Monoclinic CuHg2TlSe4 from first principles

CuHg2TlSe4 was derived from CuHg2InSe4 (Cm; itself a constructed crystal) by replacing In by Tl.

How was it computed?
r2SCAN: meta-GGA DFT (VASP), gave the structure
PBEsol: plane-wave DFT (GPAW), relaxed for itself
PET-OMAD-S: machine-learned potential, relaxed for itself

Computing times, on virtual CPUs of a shared Intel Xeon server
Method | k-points | One run
r2SCAN (VASP) | 6×4×6 | not given
r2SCAN (GPAW) | 6×4×6 | 9.5 min on 8 CPUs
PBEsol (GPAW) | 6×4×6 | 3.5 min on 6 CPUs
PET-OMAD-S | n/a | under 1 s on 1 CPU
One run is the wall time to compute the 8-atom cell from scratch, at fixed geometry with those k-points, plus any analysis of its bands, orbitals and charges, which differs between methods.

Where are the atoms?
The crystal is monoclinic, Cm (No. 8), with a = 15.823 Å, b = 4.264 Å, c = 7.379 Å, β = 117.5°. Its sites are Cu 2a (0.0023, 0, 0.007); Se 2a (0.0558, 0, 0.373), 2a (0.3044, 0, 0.314), 2a (0.5516, 0, 0.926), 2a (0.8274, 0, 0.833); Tl 2a (0.4957, 0, 0.520); Hg 2a (0.2463, 0, 0.608), 2a (0.7391, 0, 0.058). Tl has 4 Se at 2.69 to 2.75 Å; Cu has 4 Se at 2.43 to 2.45 Å; Hg has 4 Se at 2.62 to 2.72 Å.

What is known of its stability?
At 0 K, PET-OMAD-S finds no imaginary vibration in a supercell of 16 atoms.

What does the calculation predict?
Property | r2SCAN | PBEsol | PET-OMAD-S
Formation energy (eV/atom) | −0.249 | −0.199 | −0.184
Volume per atom (Å³) | 27.59 | 26.97 | 26.82
Bulk modulus (GPa) | n/a | n/a | 51

It has no band gap in r2SCAN.